Relaxed surfaces of YCa2HfGa3Si2O14 (C2)

Miller indices refer to the conventional cell with roughly a = 14.1 Å, b = 8.1 Å, c = 5.0 Å, beta = 89.6°. A slab's termination, or an adsorbate's site, needn't be the most stable one. Unless it was free, the lattice is the bulk crystal's, which may come from another functional.

A (100) slab (4 Ca, 6 Ga, 2 Hf, 28 O, 4 Si and 2 Y atoms), relaxed in r2SCAN:
46
Lattice="5.0155 0 0 0 8.2075 0 0 0 29.3715" pbc="T T F"
O 1.714 0.995 7.691
Ca 4.883 1.953 8.494
Si 2.112 0.108 8.936
O 1.388 6.846 9.068
O 3.674 0.095 9.342
O 1.017 3.876 9.535
Ga 2.017 5.357 9.869
O 1.25 0.849 10.233
O 3.59 2.757 10.238
O 3.683 5.648 10.542
Y 4.806 7.536 11.114
Ga 2.284 2.006 11.24
Hf 4.763 4.028 11.188
O 1.13 5.652 11.653
O 3.288 0.744 12.253
O 1.114 2.919 12.299
O 3.663 3.902 12.927
Ga 2.227 5.016 13.031
O 0.87 8.205 13.183
Si 2.452 8.143 13.441
O 3.13 6.651 13.463
Ca 4.748 2.104 13.99
O 1.242 4.825 14.584
O 2.957 0.722 14.787
Ca 4.466 6.208 15.382
O 1.068 2.547 15.908
Si 1.746 4.039 15.931
O 3.328 4.102 16.188
Ga 1.971 0.912 16.34
O 0.536 8.006 16.444
O 0.911 4.848 17.118
O 3.084 7.022 17.072
O 3.069 1.548 17.718
Ga 1.914 6.11 18.131
Hf 4.45 8.131 18.184
Y 4.408 3.432 18.258
O 0.516 1.544 18.829
O 2.949 4.953 19.139
O 0.608 6.861 19.134
Ga 2.182 1.253 19.503
O 3.182 7.98 19.836
O 0.525 4.199 20.029
O 2.81 2.742 20.304
Si 2.087 4.212 20.435
Ca 4.331 6.056 20.878
O 2.484 5.099 21.68

A (100) slab (6 Ca, 9 Ga, 3 Hf, 42 O, 6 Si and 3 Y atoms), relaxed in r2SCAN with the first 27 atoms held:
69
Lattice="5.0155 0 0 0 8.2075 0 0 0 36.3197" pbc="T T F"
Ca 4.693 2.184 14.006
O 1.267 4.881 14.598
O 2.931 0.777 14.773
Ca 4.521 6.288 15.365
O 1.061 2.62 15.925
Si 1.78 4.095 15.93
O 3.363 4.124 16.164
Ga 1.99 1.023 16.37
O 0.651 8.001 16.478
O 0.965 4.878 17.15
O 3.216 6.946 17.137
O 3.265 1.587 17.567
Hf 4.471 -0.001 18.16
Y 4.471 3.398 18.16
Ga 1.963 6.135 18.16
O 0.661 1.587 18.753
O 2.96 4.878 19.17
O 0.709 6.946 19.182
O 3.275 8.001 19.842
Ga 1.936 1.023 19.949
O 0.563 4.124 20.156
O 2.865 2.62 20.394
Si 2.146 4.095 20.39
Ca 4.421 6.288 20.954
O 0.995 0.777 21.546
O 2.659 4.881 21.721
Ca 4.248 2.184 22.314
O 1.685 1.036 7.693
Ca 4.848 1.986 8.493
Si 2.08 0.147 8.937
O 1.362 6.882 9.063
O 3.642 0.135 9.346
O 0.995 3.916 9.537
Ga 1.993 5.399 9.869
O 1.215 0.887 10.232
O 3.56 2.803 10.236
O 3.656 5.69 10.55
Y 4.771 7.58 11.126
Ga 2.25 2.051 11.233
Hf 4.742 4.066 11.185
O 1.106 5.694 11.657
O 3.251 0.792 12.244
O 1.077 2.95 12.302
O 3.639 3.953 12.926
Ga 2.224 5.086 13.026
O 0.839 0.021 13.195
Si 2.424 8.193 13.44
O 3.127 6.709 13.456
O 0.799 6.709 22.863
Si 1.501 8.193 22.88
O 3.087 0.021 23.125
Ga 1.702 5.086 23.294
O 0.287 3.953 23.394
O 2.848 2.95 24.018
O 0.674 0.792 24.076
O 2.82 5.694 24.663
Ga 1.676 2.051 25.086
Hf 4.199 4.066 25.135
Y 4.17 7.58 25.194
O 0.27 5.69 25.77
O 2.711 0.887 26.088
O 0.366 2.803 26.084
Ga 1.933 5.399 26.451
O 2.931 3.916 26.782
O 0.284 0.135 26.974
O 2.564 6.882 27.257
Si 1.845 0.147 27.383
Ca 4.093 1.986 27.826
O 2.241 1.036 28.627
